Relaxed crystal structures

Cs2RbGaO3 (C2/m), relaxed in r2SCAN:
{"group": "C2/m", "cell": {"a": 7.409, "b": 11.824, "c": 7.433, "beta": 105.66}, "sites": [["Cs", "4g", 0, 0.2341, 0], ["Cs", "4i", 0.1365, 0, 0.3443], ["Rb", "4h", 0, 0.2862, 0.5], ["Ga", "4i", 0.3543, 0, 0.8368], ["O", "4i", 0.3756, 0, 0.1011], ["O", "8j", 0.2448, 0.1286, 0.7143]]}

CsNa2BO3 (Pmmn), relaxed in r2SCAN:
{"group": "Pmmn", "origin": 2, "cell": {"a": 5.508, "b": 7.281, "c": 6.955}, "sites": [["Cs", "2b", 0.25, 0.75, 0.4957], ["Na", "4c", 0, 0, 0], ["B", "2a", 0.25, 0.25, 0.1679], ["O", "2a", 0.25, 0.25, 0.963], ["O", "4e", 0.25, 0.0813, 0.2565]]}

CsNa2BO3 (Pmmn), relaxed in r2SCAN:
{"group": "Pmmn", "origin": 2, "cell": {"a": 5.791, "b": 6.228, "c": 5.576}, "sites": [["Cs", "2a", 0.25, 0.25, 0.1296], ["Na", "4e", 0.25, 0.5185, 0.6396], ["B", "2b", 0.25, 0.75, 0.2194], ["O", "2b", 0.25, 0.75, 0.9719], ["O", "4f", 0.544, 0.25, 0.6496]]}

CsLiMg2O3 (Ama2), relaxed in r2SCAN:
{"group": "Ama2", "cell": {"a": 5.66, "b": 7.743, "c": 9.253}, "sites": [["Cs", "4b", 0.25, 0.8293, 0], ["Li", "4b", 0.25, 0.6402, 0.7027], ["Mg", "4b", 0.25, 0.8636, 0.3681], ["Mg", "4a", 0, 0, 0.6875], ["O", "4a", 0, 0, 0.2763], ["O", "4b", 0.25, 0.6256, 0.294], ["O", "4b", 0.25, 0.8573, 0.5864]]}

CsLi2AlO3 (Ama2), relaxed in r2SCAN:
{"group": "Ama2", "cell": {"a": 5.455, "b": 7.289, "c": 9.219}, "sites": [["Cs", "4b", 0.25, 0.8376, 0], ["Li", "4b", 0.25, 0.6675, 0.7089], ["Al", "4b", 0.25, 0.8624, 0.3753], ["Li", "4a", 0, 0, 0.6807], ["O", "4a", 0, 0, 0.3043], ["O", "4b", 0.25, 0.6509, 0.2892], ["O", "4b", 0.25, 0.8465, 0.5655]]}

CsNaLiAlO3 (Ama2), relaxed in r2SCAN:
{"group": "Ama2", "cell": {"a": 5.627, "b": 7.635, "c": 9.478}, "sites": [["Cs", "4b", 0.25, 0.8505, 0], ["Li", "4b", 0.25, 0.6546, 0.7198], ["Al", "4b", 0.25, 0.861, 0.3844], ["Na", "4a", 0, 0, 0.6728], ["O", "4a", 0, 0, 0.3297], ["O", "4b", 0.25, 0.6724, 0.286], ["O", "4b", 0.25, 0.8076, 0.5652]]}

CsLi2ScO3 (Ama2), relaxed in r2SCAN:
{"group": "Ama2", "cell": {"a": 5.751, "b": 7.657, "c": 9.511}, "sites": [["Cs", "4b", 0.25, 0.8318, 0], ["Li", "4b", 0.25, 0.6536, 0.7008], ["Sc", "4b", 0.25, 0.8536, 0.3735], ["Li", "4a", 0, 0, 0.6907], ["O", "4a", 0, 0, 0.2786], ["O", "4b", 0.25, 0.6249, 0.2959], ["O", "4b", 0.25, 0.8416, 0.5798]]}

Cs3Na9(BO3)4 (P1), relaxed in r2SCAN:
{"group": "P1", "cell": {"a": 5.725, "b": 6.184, "c": 11.143, "alpha": 89.71, "beta": 89.44, "gamma": 89.81}, "sites": [["Cs", "1a", 0.75, 0.75, 0.435], ["Cs", "1a", 0.2481, 0.2422, 0.5632], ["Cs", "1a", 0.7562, 0.749, 0.9414], ["Na", "1a", 0.3212, 0.3092, 0.0167], ["Na", "1a", 0.2539, 0.5148, 0.3189], ["Na", "1a", 0.2522, 0.9872, 0.3108], ["Na", "1a", 0.2399, 0.5091, 0.8106], ["Na", "1a", 0.2467, 0.9661, 0.8264], ["Na", "1a", 0.7615, 0.4779, 0.184], ["Na", "1a", 0.7549, 0.0228, 0.1829], ["Na", "1a", 0.744, 0.4791, 0.683], ["Na", "1a", 0.7462, 0.0135, 0.684], ["B", "1a", 0.2549, 0.733, 0.1109], ["B", "1a", 0.2469, 0.747, 0.6102], ["B", "1a", 0.7514, 0.2498, 0.3951], ["B", "1a", 0.7428, 0.2454, 0.8988], ["O", "1a", 0.2487, 0.7493, 0.4868], ["O", "1a", 0.2568, 0.6886, 0.9886], ["O", "1a", 0.7277, 0.2526, 0.0221], ["O", "1a", 0.7488, 0.2485, 0.5192], ["O", "1a", 0.5448, 0.2488, 0.33], ["O", "1a", 0.9608, 0.2521, 0.3303], ["O", "1a", 0.5364, 0.2432, 0.8316], ["O", "1a", 0.9553, 0.2398, 0.8372], ["O", "1a", 0.4629, 0.7469, 0.1746], ["O", "1a", 0.046, 0.7537, 0.1751], ["O", "1a", 0.4533, 0.7469, 0.6764], ["O", "1a", 0.038, 0.7447, 0.6769]]}

Cs3KNa8(BO3)4 (Pmm2), relaxed in r2SCAN:
{"group": "Pmm2", "cell": {"a": 5.739, "b": 6.18, "c": 11.133}, "sites": [["K", "1a", 0, 0, 0.0448], ["Cs", "1a", 0, 0, 0.5642], ["Cs", "1d", 0.5, 0.5, 0.435], ["Cs", "1d", 0.5, 0.5, 0.9377], ["Na", "2g", 0, 0.2667, 0.3175], ["Na", "2g", 0, 0.2702, 0.8197], ["Na", "2h", 0.5, 0.2304, 0.1816], ["Na", "2h", 0.5, 0.2318, 0.6823], ["B", "1b", 0, 0.5, 0.1099], ["B", "1b", 0, 0.5, 0.6098], ["B", "1c", 0.5, 0, 0.3912], ["B", "1c", 0.5, 0, 0.8961], ["O", "1b", 0, 0.5, 0.4862], ["O", "1b", 0, 0.5, 0.9858], ["O", "1c", 0.5, 0, 0.0199], ["O", "1c", 0.5, 0, 0.5153], ["O", "2e", 0.2921, 0, 0.3259], ["O", "2e", 0.2916, 0, 0.831], ["O", "2f", 0.2077, 0.5, 0.1754], ["O", "2f", 0.2074, 0.5, 0.6758]]}

Cs5Na13(BO3)6 (P1), relaxed in r2SCAN:
{"group": "P1", "cell": {"a": 8.412, "b": 8.347, "c": 10.11, "alpha": 85.19, "beta": 93.84, "gamma": 123.05}, "sites": [["Na", "1a", 0.1017, 0.1883, 0.2233], ["Cs", "1a", 0.7313, 0.4139, 0.5805], ["Cs", "1a", 0.4134, 0.7634, 0.9257], ["Cs", "1a", 0.9901, 0.9294, 0.8358], ["Cs", "1a", 0.6577, 0.263, 0.1719], ["Cs", "1a", 0.3177, 0.5922, 0.5012], ["Na", "1a", 0.8092, 0.8346, 0.5111], ["Na", "1a", 0.4786, 0.173, 0.8481], ["Na", "1a", 0.1496, 0.5263, 0.1777], ["Na", "1a", 0.656, 0.9914, 0.6683], ["Na", "1a", 0.3304, 0.3317, 0.9981], ["Na", "1a", 0.9908, 0.6825, 0.3294], ["Na", "1a", 0.2381, 0.1723, 0.5692], ["Na", "1a", 0.9169, 0.5134, 0.9109], ["Na", "1a", 0.5921, 0.8506, 0.2468], ["Na", "1a", 0.3915, 0.0203, 0.4177], ["Na", "1a", 0.0716, 0.3568, 0.7578], ["Na", "1a", 0.7434, 0.6984, 0.0924], ["B", "1a", 0.8761, 0.1839, 0.4474], ["B", "1a", 0.5419, 0.5291, 0.7822], ["B", "1a", 0.2077, 0.8723, 0.1193], ["B", "1a", 0.1834, 0.8171, 0.6404], ["B", "1a", 0.868, 0.161, 0.9837], ["B", "1a", 0.5004, 0.4758, 0.2996], ["O", "1a", 0.6232, 0.6929, 0.6995], ["O", "1a", 0.2893, 0.037, 1.0381], ["O", "1a", 0.9724, 0.3303, 0.352], ["O", "1a", 0.4011, 0.3033, 0.3726], ["O", "1a", 0.1032, 0.6533, 0.7235], ["O", "1a", 0.8009, 1.0045, 0.0732], ["O", "1a", 0.0856, 0.8299, 0.5269], ["O", "1a", 0.7612, 0.1651, 0.8727], ["O", "1a", 0.4186, 0.5107, 0.186], ["O", "1a", 0.9632, 0.1761, 0.5683], ["O", "1a", 0.6373, 0.5141, 0.8965], ["O", "1a", 0.3052, 0.8504, 0.2295], ["O", "1a", 0.3649, 0.9762, 0.6653], ["O", "1a", 0.0488, 0.3237, 1.0021], ["O", "1a", 0.6852, 0.6213, 0.3351], ["O", "1a", 0.6862, 0.0371, 0.4284], ["O", "1a", 0.3605, 0.3709, 0.7558], ["O", "1a", 1.0256, 0.7136, 0.0928]]}

Cs3Na9(BO3)4 (Cm), relaxed in r2SCAN:
{"group": "Cm", "cell": {"a": 11.196, "b": 11.335, "c": 8.336, "beta": 132.24}, "sites": [["Cs", "2a", 0.5625, 0, 0], ["Cs", "4b", 0.6889, 0.2512, 0.5106], ["Na", "2a", 0.0193, 0, 0.0458], ["Na", "2a", 0.4516, 0, 0.269], ["Na", "2a", 0.1816, 0, 0.7513], ["Na", "2a", 0.9482, 0, 0.2874], ["Na", "2a", 0.6791, 0, 0.7311], ["Na", "4b", 0.2973, 0.2444, 0.2386], ["Na", "4b", 0.0685, 0.2445, 0.7804], ["B", "2a", 0.353, 0, 0.4879], ["B", "2a", 0.8607, 0, 0.5148], ["B", "4b", 0.897, 0.239, 0.009], ["O", "2a", 0.212, 0, 0.4491], ["O", "2a", 0.7365, 0, 0.5124], ["O", "4b", 0.0199, 0.2267, 0.0092], ["O", "4b", 0.8253, 0.1399, 0.0122], ["O", "4b", 0.8393, 0.3495, 0.005], ["O", "4b", 0.4282, 0.1049, 0.5097], ["O", "4b", 0.9246, 0.1048, 0.5106]]}

Cs5Na13(BO3)6 (P1), relaxed in r2SCAN:
{"group": "P1", "cell": {"a": 5.754, "b": 6.198, "c": 16.711, "alpha": 89.75, "beta": 89.46, "gamma": 89.83}, "sites": [["Cs", "1a", 0.75, 0.75, 0.29], ["Cs", "1a", 0.2465, 0.2454, 0.3758], ["Cs", "1a", 0.7403, 0.7444, 0.6238], ["Cs", "1a", 0.2379, 0.2403, 0.71], ["Cs", "1a", 0.7515, 0.7479, 0.961], ["Na", "1a", 0.3309, 0.3127, 0.0148], ["Na", "1a", 0.2541, 0.5144, 0.2128], ["Na", "1a", 0.2518, 0.9869, 0.2077], ["Na", "1a", 0.2424, 0.5135, 0.5466], ["Na", "1a", 0.2424, 0.9766, 0.5463], ["Na", "1a", 0.2307, 0.5052, 0.8751], ["Na", "1a", 0.2391, 0.9645, 0.8856], ["Na", "1a", 0.7639, 0.478, 0.1224], ["Na", "1a", 0.7556, 0.0226, 0.1215], ["Na", "1a", 0.7449, 0.4782, 0.454], ["Na", "1a", 0.7446, 0.0148, 0.4542], ["Na", "1a", 0.7348, 0.4755, 0.7889], ["Na", "1a", 0.7374, 0.01, 0.7893], ["B", "1a", 0.2525, 0.7326, 0.0738], ["B", "1a", 0.2465, 0.7467, 0.4068], ["B", "1a", 0.2378, 0.7436, 0.741], ["B", "1a", 0.7505, 0.2497, 0.2619], ["B", "1a", 0.741, 0.2448, 0.596], ["B", "1a", 0.7372, 0.2435, 0.9314], ["O", "1a", 0.249, 0.7481, 0.3244], ["O", "1a", 0.2393, 0.745, 0.6586], ["O", "1a", 0.2529, 0.6872, 0.9923], ["O", "1a", 0.7301, 0.2523, 0.0137], ["O", "1a", 0.7469, 0.2482, 0.3445], ["O", "1a", 0.7388, 0.2443, 0.6788], ["O", "1a", 0.5453, 0.2485, 0.218], ["O", "1a", 0.9597, 0.2525, 0.2189], ["O", "1a", 0.5351, 0.2445, 0.5525], ["O", "1a", 0.9493, 0.2454, 0.5525], ["O", "1a", 0.5275, 0.2408, 0.8888], ["O", "1a", 0.9442, 0.2368, 0.8879], ["O", "1a", 0.4608, 0.7448, 0.1157], ["O", "1a", 0.0455, 0.7548, 0.1168], ["O", "1a", 0.452, 0.7466, 0.451], ["O", "1a", 0.0382, 0.746, 0.4508], ["O", "1a", 0.4438, 0.7437, 0.7848], ["O", "1a", 0.0299, 0.7411, 0.7852]]}

CsNa2AlO3 (C2/m), relaxed in r2SCAN:
{"group": "C2/m", "cell": {"a": 6.348, "b": 11.215, "c": 6.453, "beta": 101.58}, "sites": [["Cs", "4g", 0, 0.1956, 0], ["Na", "4i", 0.1724, 0, 0.3827], ["Na", "4h", 0, 0.2645, 0.5], ["Al", "4i", 0.3709, 0, 0.8149], ["O", "4i", 0.3386, 0, 0.092], ["O", "8j", 0.2636, 0.1265, 0.6709]]}

CsNaLiAlO3 (C2/m), relaxed in PBE0:
{"group": "C2/m", "cell": {"a": 6.545, "b": 11.178, "c": 6.011, "beta": 98.05}, "sites": [["Cs", "4g", 0, 0.1864, 0], ["Li", "4i", 0.2523, 0, 0.4154], ["Na", "4h", 0, 0.2534, 0.5], ["Al", "4i", 0.3752, 0, 0.8135], ["O", "4i", 0.3444, 0, 0.1114], ["O", "8j", 0.2778, 0.1229, 0.6543]]}

CsNaLiAlO3 (Ama2), relaxed in PBE0:
{"group": "Ama2", "cell": {"a": 5.486, "b": 7.571, "c": 9.795}, "sites": [["Cs", "4b", 0.25, 0.8345, 0], ["Na", "4b", 0.25, 0.7034, 0.7094], ["Al", "4b", 0.25, 0.8715, 0.3576], ["Li", "4a", 0, 0, 0.6485], ["O", "4a", 0, 0, 0.2947], ["O", "4b", 0.25, 0.6648, 0.2734], ["O", "4b", 0.25, 0.873, 0.5365]]}

CsNaLiAlO3 (Cc), relaxed in PBE0:
{"group": "Cc", "cell": {"a": 9.578, "b": 7.996, "c": 5.567, "beta": 94.58}, "sites": [["Cs", "4a", 0, 0.8318, 0.25], ["Na", "4a", 0.7029, 0.6916, 0.2837], ["Al", "4a", 0.3723, 0.8885, 0.2274], ["Li", "4a", 0.6559, 0.036, 1.0445], ["O", "4a", 0.3022, 0.0351, -0.0017], ["O", "4a", 0.3015, 0.6924, 0.1461], ["O", "4a", 0.5551, 0.8978, 0.2501]]}

CsNaLiAlO3 (Cc), relaxed in r2SCAN:
{"group": "Cc", "cell": {"a": 9.576, "b": 7.962, "c": 5.558, "beta": 94.48}, "sites": [["Cs", "4a", 0, 0.8339, 0.25], ["Na", "4a", 0.7039, 0.6913, 0.2878], ["Al", "4a", 0.3728, 0.8878, 0.2319], ["Li", "4a", 0.6575, 0.0336, 0.0467], ["O", "4a", 0.3024, 0.0346, 1.0025], ["O", "4a", 0.3021, 0.6904, 0.1519], ["O", "4a", 0.5557, 0.8973, 0.2542]]}
